Relaxed structures from a DFT study of C on Si's site next to interstitial Li in SiO2 (P3221)

They can include metastable forms, forms that only their symmetry keeps from distorting, and reference structures, such as a clean host or a free molecule. Many lattices were held, and may come from another functional. Learned potentials proposed many of the starting structures, and made any amorphous part.

A supercell with the defect (1 C, 1 Li, 96 O and 47 Si atoms, charge -1), relaxed in r2SCAN:
145
Lattice="-12.2981 4.2602 0 -2.4596 -12.7805 0 7.3788 4.2602 10.8321" pbc="T T T"
Si -6.052 -10.535 0.013
Si -6.046 -1.975 0.03
Si -8.539 2.327 0.017
O -12.001 -6.074 0.552
O -2.194 -6 0.633
O -9.553 -1.81 0.606
O -11.976 2.486 0.647
O -4.601 -10.347 0.681
O -7.155 -5.922 0.68
O -4.607 -1.732 0.712
O -7.081 2.572 0.67
O -12.032 -2.501 1.124
O -2.127 -11.005 1.214
O -9.553 -6.832 1.156
O -4.677 -6.678 1.169
O -7.075 -2.498 1.162
O -2.14 -2.495 1.151
O -9.498 1.724 1.173
O -4.631 1.799 1.165
Si -11.027 -6.549 1.749
Si -1.183 -6.501 1.787
Si -6.127 -6.423 1.827
Si -8.543 -2.26 1.785
Si -3.57 -2.253 1.846
Si -10.964 1.968 1.794
Si -6.084 2.04 1.82
Si -3.589 -10.815 1.854
O -11.557 -7.899 2.443
O -1.722 -7.872 2.438
O -9.033 -3.649 2.438
O -11.461 0.551 2.381
O -6.613 -7.818 2.478
O -4.087 -3.656 2.453
O -1.624 0.592 2.532
O -6.611 0.656 2.463
O -10.943 -5.393 2.885
O -1.095 -5.383 2.947
O -8.486 -1.12 2.93
O -3.552 -9.67 2.998
O -6.044 -5.297 2.99
O -3.476 -1.169 3.034
O 1.391 -1.182 2.966
O -5.989 3.149 2.987
Si -7.501 -8.506 3.642
Si -2.602 -8.53 3.619
Si -10.003 -4.277 3.568
Si -5.016 -4.231 3.643
Si -0.141 -4.229 3.562
Si -7.558 0.015 3.609
Si -10.002 4.238 3.615
Si -2.532 -0.047 3.719
O -1.005 -3.016 4.136
O -10.931 -3.115 4.192
O -8.432 -7.389 4.331
O -3.531 -7.437 4.345
O -5.812 -3.026 4.345
O -8.499 1.147 4.27
O -3.507 1.094 4.328
O 1.359 1.112 4.279
O -1.601 -9.137 4.731
O 0.77 -4.873 4.737
O -9.093 -4.897 4.751
O -4.107 -4.943 4.757
O -6.642 -0.612 4.778
O -4.076 3.614 4.754
O -9.014 3.663 4.757
O -1.599 -0.633 4.884
Si 1.293 -6.257 5.357
Si -8.481 2.293 5.416
Si 1.348 2.266 5.406
Si -3.665 -6.301 5.48
Si -8.52 -6.232 5.451
Si -0.985 -2.038 5.473
Si -6.079 -1.943 5.503
Si -3.585 2.244 5.456
O 0.605 -1.74 5.839
O -9.57 -1.757 6.038
O -6.98 2.535 5.964
O 2.821 2.507 6.017
O -7.079 -5.935 6.105
O -2.129 2.493 6.104
O -2.235 -5.984 6.178
O -4.698 -1.494 6.273
O 0.276 -6.79 6.494
O -7.149 -2.542 6.537
O -4.684 -6.802 6.619
O -4.597 1.792 6.639
O 0.365 1.846 6.612
O -7.046 6.048 6.63
O -1.631 -2.668 6.73
O 2.932 -2.417 6.689
Si -1.121 -6.517 7.228
Li -2.685 -3.959 7.228
Si -8.579 -2.271 7.209
Si 1.392 -2.214 7.164
Si -6.091 2.017 7.213
Si 3.773 2.006 7.223
Si -6.135 -6.542 7.283
Si -1.092 2.063 7.263
C -4.676 -1.34 7.621
O -4.367 -3.916 7.742
O 3.177 -7.912 7.84
O 3.232 0.62 7.831
O -6.701 0.663 7.828
O -4.244 4.793 7.754
O -1.58 -7.886 7.923
O 0.937 -3.608 7.851
O -3.456 -0.893 7.887
O -1.511 0.712 8.007
O -1.004 -5.339 8.327
O 1.322 -1.085 8.336
O 3.791 -5.416 8.371
O -6.091 3.099 8.414
O 3.798 3.101 8.41
O -1.062 3.224 8.384
O -6.148 -5.62 8.601
Si -2.622 0.017 8.934
Si 2.294 -8.54 9.036
Si -5.176 -4.341 9
Si -0.023 -4.227 8.984
Si -7.559 -0.02 9.017
Si 2.289 0.018 8.996
Si -5.109 4.236 8.999
Si -0.107 4.318 9.068
O -3.592 1.111 9.627
O 1.353 -7.416 9.702
O -6.162 -3.239 9.701
O -0.983 -3.167 9.704
O 3.793 -3.167 9.716
O 1.411 1.189 9.678
O -6.011 5.387 9.672
O -1.025 5.487 9.669
O 0.889 -4.897 10.141
O -1.858 -0.761 10.114
O 3.228 -0.629 10.137
O -4.13 3.623 10.133
O -6.634 -0.654 10.178
O 5.72 3.635 10.176
O 0.797 3.675 10.242
O -4.22 -4.838 10.258
Si -6.11 -2.06 10.784
Si -1.192 -2.04 10.822
Si 3.728 -1.998 10.823
Si -3.639 2.235 10.791
Si 6.251 2.257 10.824
